Relaxed surfaces of Pt3In2 (P63/mmc)

Miller indices refer to the conventional cell with roughly a = 5.6 Å, c = 13.7 Å. A slab's termination, or an adsorbate's site, needn't be the most stable one. Unless it was free, the lattice is the bulk crystal's, which may come from another functional.

A (0001) slab (8 In and 12 Pt atoms), relaxed in r2SCAN:
20
Lattice="5.6124 0 0 -2.8062 4.8605 0 0 0 25.8872" pbc="T T F"
In 2.806 1.62 7.082
Pt 0 1.62 7.328
Pt -1.403 4.051 7.328
Pt 1.403 4.051 7.328
In 0 0 9.477
In 0 3.24 9.49
Pt 0 1.609 11.673
Pt -1.413 4.056 11.673
Pt 1.413 4.056 11.673
In 2.806 1.62 11.813
In 0 3.24 14.074
Pt 1.393 0.804 14.215
Pt 4.219 0.804 14.215
Pt 2.806 3.252 14.215
In 0 0 16.41
In 2.806 1.62 16.397
Pt 1.403 0.81 18.559
Pt 4.21 0.81 18.559
Pt 2.806 3.241 18.559
In 0 3.24 18.805

A (10-11) slab (24 In and 36 Pt atoms), relaxed in r2SCAN:
60
Lattice="5.6124 0 0 2.8062 14.6541 0 0 0 27.3801" pbc="T T F"
In 5.612 10.948 7.313
Pt 2.806 10.854 7.449
In 2.806 8.127 7.717
In 5.612 3.402 7.9
Pt 2.806 3.33 8.04
Pt 1.451 5.798 8.131
Pt 4.162 5.798 8.131
In 2.806 0.602 8.596
Pt 4.24 12.898 8.766
Pt 6.985 12.898 8.766
In 5.612 7.614 9.466
Pt 4.199 9.89 9.522
Pt 7.026 9.89 9.522
In 5.612 0.053 10.161
Pt 1.388 2.371 10.202
Pt 4.224 2.371 10.202
In 2.806 4.923 10.371
Pt 5.612 5.008 10.359
In 5.612 11.933 10.987
Pt 2.806 12.095 10.995
Pt 5.612 9.13 11.784
In 2.806 9.25 11.817
Pt 5.612 1.574 12.459
In 2.806 1.701 12.512
Pt 1.386 4.211 12.629
Pt 4.226 4.211 12.629
In 5.612 6.55 12.593
In 2.806 13.628 13.248
Pt 4.209 11.277 13.315
Pt 7.015 11.277 13.315
In 2.806 6.007 14.132
Pt 4.209 8.359 14.065
Pt 7.015 8.359 14.065
Pt 1.42 0.771 14.751
Pt 4.192 0.771 14.751
In 5.612 13.085 14.787
In 5.612 3.28 14.868
Pt 2.806 3.407 14.921
In 2.806 10.386 15.563
Pt 5.612 10.505 15.596
Pt 2.806 7.541 16.385
In 5.612 7.703 16.393
In 5.612 0.058 17.009
Pt 5.612 14.628 17.021
Pt 1.418 2.61 17.178
Pt 4.194 2.61 17.178
In 2.806 4.928 17.219
Pt 4.199 9.745 17.859
Pt 7.026 9.745 17.859
In 5.612 12.021 17.914
Pt 1.373 6.737 18.614
Pt 4.24 6.737 18.614
In 5.612 4.379 18.784
Pt 4.162 13.838 19.249
Pt 7.063 13.838 19.249
Pt 5.612 1.651 19.34
In 2.806 1.579 19.48
In 2.806 11.509 19.663
Pt 2.806 8.782 19.932
In 5.612 8.687 20.067

A (10-12) slab (24 In and 36 Pt atoms), relaxed in r2SCAN:
60
Lattice="5.6124 0 0 0 16.9002 0 0 0 26.147" pbc="T T F"
Pt 1.36 15.669 7.348
Pt 4.253 15.669 7.348
In 0 1.094 7.621
In 2.806 3.901 7.75
Pt 0 3.829 7.867
Pt 1.364 6.137 8.647
Pt 4.248 6.137 8.647
In 0 13.817 8.78
In 0 8.461 8.87
In 2.806 0.08 9.094
In 2.806 11.273 9.094
Pt 2.806 14.166 9.077
Pt 0 11.14 9.182
Pt 1.417 2.314 9.692
Pt 4.195 2.314 9.692
In 2.806 7.562 10.416
In 0 4.706 10.571
Pt 2.806 4.814 10.591
Pt 1.386 9.737 11.053
Pt 4.227 9.737 11.053
Pt 1.396 12.809 11.072
Pt 4.216 12.809 11.072
Pt 2.806 0.914 11.642
In 0 1.041 11.725
In 2.806 15.063 11.686
Pt 1.424 3.422 12.549
Pt 4.188 3.422 12.549
In 2.806 11.31 12.989
In 0 14.134 12.986
Pt 2.806 8.385 13.06
Pt 0 11.437 13.087
In 2.806 5.687 13.161
In 0 8.512 13.158
Pt 1.382 16.4 13.598
Pt 4.23 16.4 13.598
In 2.806 1.881 14.422
Pt 0 2.007 14.505
In 0 4.758 14.461
Pt 1.41 7.012 15.075
Pt 4.202 7.012 15.075
Pt 1.42 10.085 15.094
Pt 4.192 10.085 15.094
Pt 0 15.007 15.556
In 2.806 15.115 15.576
In 0 12.26 15.731
Pt 1.389 0.607 16.455
Pt 4.223 0.607 16.455
Pt 2.806 8.682 16.965
In 0 2.841 17.053
Pt 0 5.656 17.07
In 0 8.548 17.053
In 2.806 11.361 17.277
In 2.806 6.005 17.367
Pt 1.442 13.684 17.5
Pt 4.17 13.684 17.5
Pt 2.806 15.993 18.28
In 0 15.92 18.397
In 2.806 1.827 18.526
Pt 1.446 4.152 18.799
Pt 4.166 4.152 18.799

A (10-13) slab (32 In and 48 Pt atoms), relaxed in r2SCAN:
80
Lattice="5.6124 0 0 2.8062 20.0932 0 0 0 28.137" pbc="T T F"
Pt 1.363 4.954 7.43
Pt 4.25 4.954 7.43
Pt 4.249 14.527 7.924
Pt 6.976 14.527 7.924
In 5.612 7.19 8.051
In 5.612 3.015 8.732
In 5.612 16.735 8.651
Pt 5.612 9.763 8.837
In 2.806 9.906 8.768
Pt 2.806 3.212 8.883
In 5.612 12.454 8.989
Pt 2.806 12.715 9.337
In 2.806 5.96 9.375
Pt 5.612 19.348 9.411
In 2.806 19.364 9.372
In 2.806 15.456 9.907
Pt 1.396 8.011 10.389
Pt 4.217 8.011 10.389
Pt 1.416 1.46 10.48
Pt 4.196 1.46 10.48
Pt 4.206 17.51 10.947
Pt 7.019 17.51 10.947
Pt 4.215 10.989 11.029
Pt 7.01 10.989 11.029
In 2.806 3.551 11.575
Pt 2.806 6.248 12.057
In 2.806 13.067 12.084
In 5.612 6.369 12.167
In 5.612 19.776 12.201
Pt 2.806 19.838 12.255
In 2.806 9.142 12.633
Pt 2.806 15.765 12.576
In 5.612 2.428 12.671
Pt 5.612 9.232 12.723
In 5.612 15.847 12.692
In 5.612 11.899 13.176
Pt 1.421 4.512 13.724
Pt 4.192 4.512 13.724
Pt 4.2 18.08 13.9
Pt 7.025 18.08 13.9
Pt 4.219 13.982 14.237
Pt 7.006 13.982 14.237
Pt 1.421 7.457 14.413
Pt 4.192 7.457 14.413
In 5.612 0.07 14.961
Pt 5.612 2.737 15.414
In 2.806 16.215 15.445
In 2.806 2.826 15.504
In 5.612 9.541 15.466
Pt 5.612 16.297 15.561
Pt 5.612 12.224 15.882
In 2.806 12.286 15.936
In 5.612 5.599 15.97
Pt 2.806 5.721 16.08
In 5.612 18.995 16.053
In 2.806 8.417 16.562
Pt 1.397 0.98 17.108
Pt 4.215 0.98 17.108
Pt 4.212 14.552 17.19
Pt 7.012 14.552 17.19
Pt 1.396 3.958 17.748
Pt 4.217 3.958 17.748
Pt 4.196 10.509 17.657
Pt 7.028 10.509 17.657
In 5.612 16.606 18.23
Pt 2.806 12.714 18.726
In 2.806 6.009 18.762
In 5.612 12.698 18.765
Pt 5.612 19.347 18.8
In 2.806 19.608 19.148
Pt 5.612 2.206 19.3
Pt 2.806 8.757 19.254
In 2.806 2.062 19.369
In 5.612 8.953 19.405
In 2.806 15.327 19.486
In 5.612 4.778 20.086
Pt 4.17 17.535 20.213
Pt 7.055 17.535 20.213
Pt 1.363 7.015 20.707
Pt 4.25 7.015 20.707
